Relaxed structures from a DFT study of the etch step (*N)2(*NH)Si(NH2) + H2O(g) → (*N)2Si(NH2)(OH) + *NH2 (H2O breaking the Si-N back bond (to *NH)) on amorphous Si3N4 with 4.3 NH2 and 4.3 NH per nm²

They can include metastable forms, forms that only their symmetry keeps from distorting, and reference structures, such as a clean host or a free molecule. Many lattices were held, and may come from another functional. Learned potentials proposed many of the starting structures, and made any amorphous part.

A slab (30 H, 46 N, 1 O and 31 Si atoms), relaxed in r2SCAN+rVV10 with the first 39 atoms held:
108
Lattice="10.7284 0 0 0.5929 10.8538 0 0 0 22.5" pbc="T T F"
H 2.188 4.547 6
H 5.754 2.33 6.18
H 10.494 4.261 6.169
H 3.997 7.335 6.398
H 6.981 8.052 6.418
H 3.483 2.948 6.589
H 6.258 10.457 6.727
H 5.228 4.859 6.786
Si 1.007 4.577 6.898
H 1.956 8.568 7.009
H 10.335 1.802 7.179
N 3.734 6.919 7.282
Si 5.192 1.868 7.478
N 3.711 2.662 7.536
N 8.811 6.255 7.483
H 2.967 10.382 7.474
N 5.474 0.144 7.553
H 8.732 0.884 7.606
H 11.187 8.916 7.608
N 0.959 6.191 7.706
Si 7.428 7.49 7.714
N 8.138 0.096 7.828
Si 4.791 5.75 7.882
Si 2.231 7.385 7.867
N 10.335 8.554 8.019
N 1.193 3.546 8.275
Si 10.277 6.88 8.401
N 3.258 10.443 8.433
Si 10.619 2.415 8.501
N 6.178 6.616 8.522
Si 6.697 0.455 8.707
N 6.376 2.136 8.839
Si 2.889 3.427 8.774
Si 9.291 9.658 8.783
Si 8.696 4.95 8.914
N 7.897 8.588 8.904
N 9.094 3.269 8.985
N 3.942 4.813 9.137
N 2.371 7.853 9.543
Si 2.204 0.771 9.623
N 0.48 1.074 9.586
Si 3.516 9.242 9.619
Si 7.54 2.996 9.783
N 9.819 5.947 9.775
N 7.284 4.705 9.917
N 3.044 2.232 10.009
N 5.034 8.658 10.059
Si 6.73 8.959 10.146
Si 6.479 6.208 10.215
N 7.02 10.668 10.302
N 9.574 10.424 10.424
Si 3.977 5.045 10.841
N 3.297 10.497 10.82
Si 10.514 0.109 10.963
Si 1.951 7.014 11.107
N 7.17 7.577 11.119
N 8.124 2.151 11.191
Si 7.71 0.426 11.269
N 2.344 5.297 11.28
N 5.072 6.252 11.253
Si 10.036 5.638 11.422
Si 3.647 2.38 11.642
N 4.653 3.708 11.612
Si 4.692 7.893 11.629
N 10.606 4.015 11.711
N 11.099 6.93 11.824
N 0.86 9.529 11.779
Si 9.56 2.673 12.156
N 3.029 7.92 12.151
N 4.569 1.119 12.326
N 10.531 1.229 12.316
Si 4.235 10.572 12.262
Si 1.482 4.2 12.383
N 8.658 5.765 12.412
H 5.163 3.872 12.474
N 2.228 2.632 12.63
N 5.24 9.212 12.603
Si 7.856 7.235 12.651
Si 10.631 8.363 12.667
N 7.236 0.273 12.946
Si 2.117 9.231 12.932
H 8.569 5.032 13.113
N 8.997 8.432 13.076
Si 1.285 1.32 13.289
H 8.592 9.34 13.307
N 2.898 10.703 13.389
Si 5.805 1.112 13.52
H 8.021 0.483 13.563
H 5.565 9.058 13.551
N 9.015 3.177 13.731
H 6.939 3.223 13.755
H 6.064 6.346 13.928
N 1.379 4.887 13.964
H 1.385 5.897 14.022
N 6.725 7.113 13.951
N 0.966 8.604 14.032
N 6.134 2.696 14.077
H 9.81 3.559 14.245
H 8.601 2.467 14.323
H 1.981 4.483 14.667
O 5.236 0.296 14.839
H 1.1 7.978 14.811
H 4.277 0.189 14.882
N 0.778 1.751 14.877
H 7.109 7.213 14.881
H 5.941 2.889 15.049
H 0.135 1.09 15.3
H 1.531 1.918 15.534

A slab (30 H, 46 N, 1 O and 31 Si atoms), relaxed in r2SCAN+rVV10 with the first 39 atoms held:
108
Lattice="10.7284 0 0 0.5929 10.8538 0 0 0 22.5" pbc="T T F"
H 2.188 4.547 6
H 5.754 2.33 6.18
H 10.494 4.261 6.169
H 3.997 7.335 6.398
H 6.981 8.052 6.418
H 3.483 2.948 6.589
H 6.258 10.457 6.727
H 5.228 4.859 6.786
Si 1.007 4.577 6.898
H 1.956 8.568 7.009
H 10.335 1.802 7.179
N 3.734 6.919 7.282
Si 5.192 1.868 7.478
N 3.711 2.662 7.536
N 8.811 6.255 7.483
H 2.967 10.382 7.474
N 5.474 0.144 7.553
H 8.732 0.884 7.606
H 11.187 8.916 7.608
N 0.959 6.191 7.706
Si 7.428 7.49 7.714
N 8.138 0.096 7.828
Si 4.791 5.75 7.882
Si 2.231 7.385 7.867
N 10.335 8.554 8.019
N 1.193 3.546 8.275
Si 10.277 6.88 8.401
N 3.258 10.443 8.433
Si 10.619 2.415 8.501
N 6.178 6.616 8.522
Si 6.697 0.455 8.707
N 6.376 2.136 8.839
Si 2.889 3.427 8.774
Si 9.291 9.658 8.783
Si 8.696 4.95 8.914
N 7.897 8.588 8.904
N 9.094 3.269 8.985
N 3.942 4.813 9.137
N 2.371 7.853 9.543
Si 2.26 0.794 9.617
N 0.538 1.141 9.565
Si 3.485 9.261 9.629
Si 7.497 3.027 9.841
N 9.801 5.962 9.788
N 7.274 4.739 9.894
N 3.08 2.256 9.991
N 4.978 8.626 10.002
Si 6.637 8.911 10.039
Si 6.424 6.198 10.218
N 7.094 10.528 10.338
N 9.64 10.536 10.314
Si 3.919 5.097 10.823
N 3.419 10.556 10.81
Si 10.52 0.281 10.901
Si 1.963 7.063 11.098
N 7.04 7.587 11.098
N 5.01 6.285 11.248
N 2.291 5.344 11.262
Si 10.034 5.74 11.45
N 7.791 2.452 11.463
Si 8.415 10.349 11.498
Si 3.649 2.449 11.616
N 4.633 3.79 11.591
Si 4.695 7.944 11.616
N 0.957 9.689 11.606
N 10.529 4.115 11.832
N 11.108 7.053 11.753
N 3.026 7.994 12.142
N 4.735 1.268 12.238
N 10.471 1.355 12.282
Si 9.435 2.781 12.29
Si 4.37 10.706 12.264
Si 1.47 4.261 12.396
Si 10.63 8.573 12.395
N 8.957 8.873 12.358
Si 6.438 1.787 12.537
H 5.075 4.014 12.48
N 8.72 6.024 12.51
Si 7.92 7.514 12.546
N 2.219 2.692 12.565
N 5.261 9.278 12.587
Si 2.141 9.372 12.827
N 7.356 0.383 12.909
Si 1.268 1.411 13.245
H 8.607 5.342 13.255
N 2.936 10.83 13.318
H 5.702 9.091 13.484
H 7.616 10.594 13.622
N 6.186 2.896 13.813
N 9.009 3.212 13.921
N 0.848 8.803 13.871
N 1.621 4.972 13.953
N 7.067 7.67 14.047
H 1.311 5.926 14.073
H 6.945 3.453 14.182
H 8.807 0.2 14.35
H 5.415 2.761 14.448
H 9.864 3.457 14.416
H 6.512 6.883 14.361
H 8.602 2.451 14.459
H 0.976 8.087 14.574
H 1.373 4.396 14.747
N 0.794 1.868 14.834
H 7.638 8 14.817
H 10.489 10.115 14.842
H 10.734 1.323 15.192
O 9.848 10.782 15.169
H 1.554 1.811 15.503

A slab (30 H, 46 N, 1 O and 31 Si atoms), relaxed in r2SCAN+rVV10 with the first 39 atoms held:
108
Lattice="10.7284 0 0 0.5929 10.8538 0 0 0 22.5" pbc="T T F"
H 2.188 4.547 6
H 5.754 2.33 6.18
H 10.494 4.261 6.169
H 3.997 7.335 6.398
H 6.981 8.052 6.418
H 3.483 2.948 6.589
H 6.258 10.457 6.727
H 5.228 4.859 6.786
Si 1.007 4.577 6.898
H 1.956 8.568 7.009
H 10.335 1.802 7.179
N 3.734 6.919 7.282
Si 5.192 1.868 7.478
N 3.711 2.662 7.536
N 8.811 6.255 7.483
H 2.967 10.382 7.474
N 5.474 0.144 7.553
H 8.732 0.884 7.606
H 11.187 8.916 7.608
N 0.959 6.191 7.706
Si 7.428 7.49 7.714
N 8.138 0.096 7.828
Si 4.791 5.75 7.882
Si 2.231 7.385 7.867
N 10.335 8.554 8.019
N 1.193 3.546 8.275
Si 10.277 6.88 8.401
N 3.258 10.443 8.433
Si 10.619 2.415 8.501
N 6.178 6.616 8.522
Si 6.697 0.455 8.707
N 6.376 2.136 8.839
Si 2.889 3.427 8.774
Si 9.291 9.658 8.783
Si 8.696 4.95 8.914
N 7.897 8.588 8.904
N 9.094 3.269 8.985
N 3.942 4.813 9.137
N 2.371 7.853 9.543
Si 2.258 0.794 9.615
N 0.537 1.137 9.562
Si 3.482 9.259 9.627
Si 7.494 3.03 9.841
N 9.802 5.963 9.788
N 7.274 4.742 9.892
N 3.077 2.257 9.992
N 4.978 8.629 9.996
Si 6.638 8.917 10.036
Si 6.422 6.199 10.215
N 7.101 10.529 10.342
N 9.643 10.517 10.316
Si 3.918 5.096 10.825
N 3.412 10.554 10.811
Si 10.52 0.27 10.897
Si 1.963 7.067 11.1
N 7.032 7.592 11.099
N 5.011 6.284 11.246
N 2.289 5.347 11.258
N 7.782 2.466 11.464
Si 10.041 5.744 11.451
Si 8.421 10.336 11.511
Si 3.654 2.449 11.615
N 4.631 3.794 11.6
Si 4.702 7.943 11.611
N 0.966 9.689 11.614
N 10.529 4.113 11.829
N 11.11 7.058 11.759
N 3.035 7.995 12.138
N 4.743 1.264 12.215
Si 4.389 10.704 12.242
N 10.472 1.356 12.27
Si 9.428 2.779 12.279
Si 1.469 4.264 12.392
Si 10.639 8.578 12.423
N 8.96 8.86 12.374
H 5.056 4.009 12.501
N 8.733 6.026 12.516
Si 7.919 7.506 12.539
Si 6.444 1.776 12.55
N 2.219 2.694 12.564
N 5.257 9.274 12.589
Si 2.149 9.366 12.833
N 7.378 0.385 12.896
Si 1.259 1.415 13.218
H 8.569 5.313 13.22
N 2.954 10.835 13.323
H 5.799 9.132 13.436
H 7.855 10.673 13.726
N 6.151 2.85 13.847
N 9 3.201 13.912
N 1.618 4.982 13.946
N 0.867 8.814 13.877
N 7.026 7.632 14.028
H 1.297 5.932 14.063
H 6.887 3.418 14.239
H 6.34 6.904 14.2
H 8.557 2.436 14.413
H 9.854 3.417 14.424
H 5.415 2.601 14.497
H 0.975 8.137 14.62
H 1.399 4.408 14.749
N 0.808 1.863 14.825
H 7.626 7.693 14.842
H 3.324 0.53 14.905
H 0.08 1.285 15.229
H 1.608 1.861 15.453
O 3.824 1.063 15.562
H 3.894 0.501 16.339

A slab (30 H, 46 N, 1 O and 31 Si atoms), relaxed in r2SCAN+rVV10 with the first 39 atoms held:
108
Lattice="10.7284 0 0 0.5929 10.8538 0 0 0 22.5" pbc="T T F"
H 2.188 4.547 6
H 5.754 2.33 6.18
H 10.494 4.261 6.169
H 3.997 7.335 6.398
H 6.981 8.052 6.418
H 3.483 2.948 6.589
H 6.258 10.457 6.727
H 5.228 4.859 6.786
Si 1.007 4.577 6.898
H 1.956 8.568 7.009
H 10.335 1.802 7.179
N 3.734 6.919 7.282
Si 5.192 1.868 7.478
N 3.711 2.662 7.536
N 8.811 6.255 7.483
H 2.967 10.382 7.474
N 5.474 0.144 7.553
H 8.732 0.884 7.606
H 11.187 8.916 7.608
N 0.959 6.191 7.706
Si 7.428 7.49 7.714
N 8.138 0.096 7.828
Si 4.791 5.75 7.882
Si 2.231 7.385 7.867
N 10.335 8.554 8.019
N 1.193 3.546 8.275
Si 10.277 6.88 8.401
N 3.258 10.443 8.433
Si 10.619 2.415 8.501
N 6.178 6.616 8.522
Si 6.697 0.455 8.707
N 6.376 2.136 8.839
Si 2.889 3.427 8.774
Si 9.291 9.658 8.783
Si 8.696 4.95 8.914
N 7.897 8.588 8.904
N 9.094 3.269 8.985
N 3.942 4.813 9.137
N 2.371 7.853 9.543
Si 2.261 0.794 9.618
N 0.54 1.144 9.566
Si 3.485 9.261 9.628
Si 7.498 3.028 9.84
N 9.802 5.955 9.785
N 7.273 4.738 9.892
N 3.081 2.257 9.992
N 4.978 8.625 10
Si 6.637 8.913 10.038
Si 6.426 6.198 10.219
N 7.094 10.529 10.337
N 9.641 10.539 10.312
Si 3.923 5.094 10.825
N 3.423 10.556 10.81
Si 10.52 0.285 10.902
Si 1.962 7.067 11.095
N 7.036 7.59 11.1
N 5.012 6.283 11.25
N 2.301 5.349 11.282
Si 10.035 5.745 11.45
N 7.789 2.455 11.464
Si 8.416 10.35 11.497
Si 3.648 2.447 11.618
N 4.634 3.787 11.594
Si 4.698 7.944 11.615
N 0.96 9.698 11.611
N 11.101 7.068 11.715
N 10.527 4.117 11.84
N 3.027 7.987 12.149
N 4.733 1.266 12.244
N 10.468 1.359 12.283
Si 9.432 2.784 12.295
Si 4.367 10.704 12.269
Si 1.46 4.267 12.399
Si 10.632 8.573 12.386
N 8.958 8.878 12.352
Si 6.438 1.785 12.538
H 5.091 4.003 12.478
N 8.715 6.025 12.502
Si 7.924 7.519 12.544
N 2.217 2.694 12.564
N 5.259 9.277 12.59
Si 2.135 9.366 12.835
N 7.361 0.385 12.906
Si 1.267 1.412 13.245
H 8.639 5.37 13.274
N 2.931 10.827 13.321
H 5.719 9.09 13.477
H 7.642 10.599 13.632
N 6.189 2.9 13.812
N 9.009 3.217 13.927
N 1.479 5.05 13.94
N 0.845 8.771 13.867
H 2.147 5.802 14.049
N 7.08 7.68 14.05
H 6.969 3.429 14.179
H 8.849 0.184 14.327
H 9.851 3.523 14.409
H 6.56 6.875 14.381
H 8.647 2.446 14.481
H 5.461 2.714 14.485
H 0.97 7.983 14.493
H 1.487 4.442 14.749
N 0.8 1.876 14.833
H 7.656 8.032 14.807
H 10.492 10.08 14.868
H 10.739 1.334 15.194
O 9.854 10.764 15.164
H 1.561 1.804 15.499

A slab (30 H, 46 N, 1 O and 31 Si atoms), relaxed in r2SCAN+rVV10 with the first 39 atoms held:
108
Lattice="10.7284 0 0 0.5929 10.8538 0 0 0 22.5" pbc="T T F"
H 2.188 4.547 6
H 5.754 2.33 6.18
H 10.494 4.261 6.169
H 3.997 7.335 6.398
H 6.981 8.052 6.418
H 3.483 2.948 6.589
H 6.258 10.457 6.727
H 5.228 4.859 6.786
Si 1.007 4.577 6.898
H 1.956 8.568 7.009
H 10.335 1.802 7.179
N 3.734 6.919 7.282
Si 5.192 1.868 7.478
N 3.711 2.662 7.536
N 8.811 6.255 7.483
H 2.967 10.382 7.474
N 5.474 0.144 7.553
H 8.732 0.884 7.606
H 11.187 8.916 7.608
N 0.959 6.191 7.706
Si 7.428 7.49 7.714
N 8.138 0.096 7.828
Si 4.791 5.75 7.882
Si 2.231 7.385 7.867
N 10.335 8.554 8.019
N 1.193 3.546 8.275
Si 10.277 6.88 8.401
N 3.258 10.443 8.433
Si 10.619 2.415 8.501
N 6.178 6.616 8.522
Si 6.697 0.455 8.707
N 6.376 2.136 8.839
Si 2.889 3.427 8.774
Si 9.291 9.658 8.783
Si 8.696 4.95 8.914
N 7.897 8.588 8.904
N 9.094 3.269 8.985
N 3.942 4.813 9.137
N 2.371 7.853 9.543
Si 2.272 0.795 9.61
N 0.559 1.151 9.552
Si 3.494 9.27 9.641
N 9.792 5.973 9.786
Si 7.486 3.016 9.886
N 7.268 4.734 9.902
N 3.076 2.259 9.98
N 4.993 8.644 9.988
Si 6.65 8.924 10.056
Si 6.396 6.19 10.209
N 9.691 10.541 10.261
N 7.139 10.528 10.401
Si 3.892 5.113 10.799
N 3.471 10.591 10.815
Si 10.547 0.296 10.884
Si 1.993 7.075 11.103
N 6.964 7.581 11.121
N 4.98 6.291 11.231
N 2.285 5.354 11.253
Si 10.053 5.745 11.438
Si 8.519 10.305 11.468
Si 3.597 2.466 11.6
N 7.736 2.472 11.568
N 4.572 3.812 11.594
Si 4.742 7.969 11.617
N 0.984 9.699 11.577
N 10.546 4.127 11.812
N 0.419 7.031 11.762
N 3.057 8.024 12.134
N 8.999 8.726 12.166
N 4.735 1.378 12.289
N 10.497 1.396 12.25
Si 9.443 2.828 12.3
Si 4.412 10.768 12.296
Si 1.466 4.292 12.399
Si 10.67 8.557 12.356
N 8.712 5.966 12.479
Si 7.933 7.46 12.504
N 2.204 2.727 12.58
H 4.702 4.143 12.566
N 5.271 9.322 12.603
Si 6.213 2.338 12.78
Si 2.157 9.398 12.819
N 8.031 0.099 13.047
H 6.511 4.675 12.978
Si 1.267 1.428 13.224
H 8.672 5.299 13.248
N 2.347 0.01 13.309
H 8.369 1.013 13.269
H 5.889 9.192 13.4
N 6.114 3.924 13.533
H 9.085 10.293 13.656
N 0.839 8.848 13.838
N 9.04 3.241 13.931
N 1.612 5.019 13.946
N 7.105 7.676 14.013
H 1.299 5.972 14.059
H 6.68 0.703 14.18
O 6.503 1.651 14.268
H 6.392 6.997 14.26
H 8.298 2.738 14.407
H 6.544 3.921 14.447
H 9.87 3.243 14.52
H 0.938 8.188 14.598
N 0.795 1.865 14.835
H 1.395 4.453 14.755
H 7.71 7.808 14.814
H 0.079 1.263 15.227
H 1.589 1.84 15.468

A slab (30 H, 46 N, 1 O and 31 Si atoms), relaxed in r2SCAN+rVV10 with the first 39 atoms held:
108
Lattice="10.7284 0 0 0.5929 10.8538 0 0 0 22.5" pbc="T T F"
H 2.188 4.547 6
H 5.754 2.33 6.18
H 10.494 4.261 6.169
H 3.997 7.335 6.398
H 6.981 8.052 6.418
H 3.483 2.948 6.589
H 6.258 10.457 6.727
H 5.228 4.859 6.786
Si 1.007 4.577 6.898
H 1.956 8.568 7.009
H 10.335 1.802 7.179
N 3.734 6.919 7.282
Si 5.192 1.868 7.478
N 3.711 2.662 7.536
N 8.811 6.255 7.483
H 2.967 10.382 7.474
N 5.474 0.144 7.553
H 8.732 0.884 7.606
H 11.187 8.916 7.608
N 0.959 6.191 7.706
Si 7.428 7.49 7.714
N 8.138 0.096 7.828
Si 4.791 5.75 7.882
Si 2.231 7.385 7.867
N 10.335 8.554 8.019
N 1.193 3.546 8.275
Si 10.277 6.88 8.401
N 3.258 10.443 8.433
Si 10.619 2.415 8.501
N 6.178 6.616 8.522
Si 6.697 0.455 8.707
N 6.376 2.136 8.839
Si 2.889 3.427 8.774
Si 9.291 9.658 8.783
Si 8.696 4.95 8.914
N 7.897 8.588 8.904
N 9.094 3.269 8.985
N 3.942 4.813 9.137
N 2.371 7.853 9.543
Si 2.272 0.795 9.61
N 0.558 1.15 9.551
Si 3.494 9.271 9.64
N 9.792 5.972 9.785
Si 7.486 3.016 9.886
N 7.267 4.733 9.9
N 3.072 2.261 9.984
N 4.993 8.643 9.988
Si 6.65 8.925 10.055
Si 6.397 6.19 10.209
N 9.691 10.541 10.261
N 7.139 10.528 10.401
Si 3.892 5.112 10.798
N 3.472 10.59 10.815
Si 10.546 0.297 10.884
Si 1.993 7.075 11.1
N 6.961 7.583 11.121
N 4.981 6.289 11.231
N 2.287 5.355 11.256
Si 10.053 5.747 11.437
Si 8.52 10.304 11.467
Si 3.592 2.466 11.606
N 7.737 2.473 11.569
N 4.57 3.811 11.595
Si 4.746 7.968 11.617
N 0.985 9.702 11.58
N 10.549 4.13 11.811
N 0.419 7.034 11.753
N 3.057 8.018 12.14
N 10.495 1.401 12.246
N 8.999 8.726 12.165
N 4.733 1.379 12.293
Si 9.445 2.834 12.301
Si 4.411 10.767 12.297
Si 1.46 4.296 12.405
Si 10.671 8.555 12.355
N 8.704 5.963 12.469
Si 7.934 7.46 12.503
N 2.202 2.73 12.594
H 4.708 4.144 12.563
N 5.272 9.321 12.603
Si 6.215 2.338 12.781
Si 2.155 9.396 12.823
N 8.034 0.099 13.047
H 6.521 4.668 12.974
Si 1.261 1.423 13.232
N 2.348 0.009 13.309
H 8.378 1.013 13.263
H 8.689 5.313 13.254
H 5.884 9.189 13.404
N 6.112 3.928 13.534
H 9.092 10.294 13.655
N 0.84 8.837 13.838
N 9.043 3.261 13.925
N 1.499 5.04 13.956
H 1.793 6.004 14.011
N 7.11 7.674 14.014
H 6.692 0.705 14.177
O 6.51 1.652 14.267
H 6.423 6.973 14.273
H 8.334 2.738 14.43
H 6.566 3.917 14.438
H 9.873 3.366 14.505
H 0.927 8.15 14.576
H 1.863 4.497 14.725
N 0.77 1.826 14.839
H 7.719 7.828 14.809
H 10.698 1.301 15.174
H 1.52 1.707 15.511

A slab (30 H, 46 N, 1 O and 31 Si atoms), relaxed in r2SCAN+rVV10 with the first 39 atoms held:
108
Lattice="10.7284 0 0 0.5929 10.8538 0 0 0 22.5" pbc="T T F"
H 2.188 4.547 6
H 5.754 2.33 6.18
H 10.494 4.261 6.169
H 3.997 7.335 6.398
H 6.981 8.052 6.418
H 3.483 2.948 6.589
H 6.258 10.457 6.727
H 5.228 4.859 6.786
Si 1.007 4.577 6.898
H 1.956 8.568 7.009
H 10.335 1.802 7.179
N 3.734 6.919 7.282
Si 5.192 1.868 7.478
N 3.711 2.662 7.536
N 8.811 6.255 7.483
H 2.967 10.382 7.474
N 5.474 0.144 7.553
H 8.732 0.884 7.606
H 11.187 8.916 7.608
N 0.959 6.191 7.706
Si 7.428 7.49 7.714
N 8.138 0.096 7.828
Si 4.791 5.75 7.882
Si 2.231 7.385 7.867
N 10.335 8.554 8.019
N 1.193 3.546 8.275
Si 10.277 6.88 8.401
N 3.258 10.443 8.433
Si 10.619 2.415 8.501
N 6.178 6.616 8.522
Si 6.697 0.455 8.707
N 6.376 2.136 8.839
Si 2.889 3.427 8.774
Si 9.291 9.658 8.783
Si 8.696 4.95 8.914
N 7.897 8.588 8.904
N 9.094 3.269 8.985
N 3.942 4.813 9.137
N 2.371 7.853 9.543
N 0.558 1.15 9.546
Si 2.268 0.798 9.605
Si 3.49 9.271 9.647
N 9.788 5.977 9.786
Si 7.486 3.015 9.886
N 7.266 4.732 9.898
N 3.067 2.262 9.983
N 4.996 8.668 10.024
Si 6.658 8.921 10.058
Si 6.396 6.188 10.21
N 9.691 10.549 10.255
N 7.141 10.527 10.408
Si 3.891 5.108 10.798
N 3.458 10.595 10.813
Si 10.548 0.296 10.879
Si 1.995 7.068 11.106
N 6.955 7.581 11.121
N 4.976 6.286 11.221
N 2.285 5.347 11.256
Si 10.041 5.748 11.44
Si 8.526 10.3 11.466
Si 3.587 2.466 11.603
N 7.733 2.469 11.568
N 4.569 3.809 11.598
Si 4.759 7.957 11.634
N 0.983 9.694 11.569
N 10.54 4.129 11.804
N 0.42 7.025 11.761
N 3.061 8.011 12.15
N 8.993 8.715 12.128
N 10.501 1.4 12.242
N 4.727 1.372 12.273
Si 9.443 2.831 12.298
Si 10.662 8.55 12.344
Si 4.406 10.766 12.282
Si 1.449 4.291 12.404
N 8.692 5.959 12.476
Si 7.923 7.458 12.514
N 2.2 2.728 12.599
H 4.687 4.133 12.571
N 5.291 9.318 12.644
Si 6.21 2.329 12.776
Si 2.148 9.392 12.817
N 8.087 0.077 13.056
H 6.421 4.689 13.055
Si 1.262 1.417 13.234
H 8.671 5.282 13.239
H 8.433 0.993 13.264
N 2.946 10.85 13.312
N 6.075 3.887 13.569
H 5.306 9.115 13.639
H 9.187 10.275 13.635
N 0.824 8.847 13.829
N 9.041 3.258 13.922
N 1.461 5.018 13.963
H 1.671 6.005 14.022
N 7.122 7.545 14.038
H 6.77 0.667 14.092
O 6.517 1.596 14.232
H 8.33 2.736 14.424
H 9.868 3.37 14.503
H 6.496 3.868 14.488
H 7.068 8.441 14.499
H 0.898 8.181 14.587
H 1.906 4.503 14.708
H 7.382 6.837 14.712
N 0.764 1.801 14.842
H 10.689 1.278 15.169
H 1.509 1.682 15.52

A slab (30 H, 46 N, 1 O and 31 Si atoms), relaxed in r2SCAN+rVV10 with the first 39 atoms held:
108
Lattice="10.7284 0 0 0.5929 10.8538 0 0 0 22.5" pbc="T T F"
H 2.188 4.547 6
H 5.754 2.33 6.18
H 10.494 4.26 6.169
H 3.997 7.335 6.398
H 6.981 8.052 6.418
H 3.483 2.948 6.589
H 6.258 10.457 6.727
H 5.228 4.858 6.786
Si 1.007 4.578 6.898
H 1.956 8.568 7.009
H 10.335 1.802 7.178
N 3.734 6.919 7.282
Si 5.192 1.868 7.478
N 3.711 2.662 7.536
N 8.811 6.255 7.483
H 2.967 10.382 7.474
N 5.474 0.144 7.553
H 8.732 0.884 7.606
H 11.187 8.916 7.608
N 0.959 6.191 7.706
Si 7.428 7.49 7.714
N 8.138 0.096 7.828
Si 4.791 5.75 7.882
Si 2.231 7.385 7.867
N 10.335 8.554 8.019
N 1.193 3.546 8.276
Si 10.277 6.88 8.401
N 3.258 10.443 8.433
Si 10.619 2.415 8.501
N 6.178 6.616 8.522
Si 6.696 0.455 8.708
N 6.376 2.136 8.84
Si 2.89 3.427 8.774
Si 9.291 9.658 8.783
Si 8.696 4.95 8.914
N 7.897 8.588 8.904
N 9.094 3.269 8.985
N 3.942 4.813 9.137
N 2.371 7.853 9.543
Si 2.266 0.796 9.604
N 0.556 1.157 9.555
Si 3.482 9.272 9.65
N 9.788 5.978 9.788
Si 7.482 3.02 9.889
N 7.269 4.743 9.905
N 3.075 2.257 9.975
N 4.987 8.654 9.981
Si 6.637 8.937 10.025
Si 6.384 6.194 10.212
N 9.69 10.555 10.249
N 7.134 10.529 10.393
Si 3.894 5.095 10.8
N 3.449 10.599 10.818
Si 10.546 0.296 10.885
Si 2.024 7.077 11.113
N 4.971 6.276 11.219
N 6.879 7.631 11.163
N 2.294 5.347 11.264
Si 10.063 5.751 11.441
Si 8.522 10.287 11.444
Si 3.58 2.447 11.6
N 7.718 2.485 11.572
N 4.569 3.79 11.608
Si 4.813 7.966 11.627
N 0.979 9.693 11.571
N 10.536 4.122 11.805
N 0.444 7.026 11.758
N 3.096 8.044 12.135
N 8.993 8.696 12.094
N 4.716 1.364 12.297
N 10.47 1.388 12.256
Si 9.425 2.827 12.303
Si 10.662 8.544 12.339
Si 4.368 10.768 12.312
Si 1.455 4.284 12.399
N 8.741 5.994 12.499
Si 7.912 7.453 12.52
N 2.184 2.713 12.573
H 4.633 4.126 12.585
N 5.249 9.329 12.692
Si 6.179 2.385 12.777
Si 2.143 9.385 12.824
H 6.222 9.57 12.854
N 7.964 0.05 13.034
H 6.307 4.784 13.078
Si 1.241 1.422 13.231
H 8.576 5.241 13.166
N 2.316 0.003 13.319
H 8.248 0.978 13.276
N 6.059 3.937 13.573
H 9.021 10.254 13.654
N 0.818 8.835 13.828
N 9.018 3.26 13.922
N 1.598 5 13.949
N 7.062 7.481 13.997
H 1.294 5.955 14.073
H 6.594 0.725 14.197
H 6.268 8.057 14.224
O 6.502 1.684 14.256
H 8.278 2.761 14.406
H 9.841 3.307 14.517
H 6.454 3.943 14.502
H 0.901 8.179 14.593
N 0.767 1.862 14.837
H 1.391 4.428 14.756
H 7.451 7.013 14.801
H 10.74 1.298 15.211
H 1.545 1.799 15.486
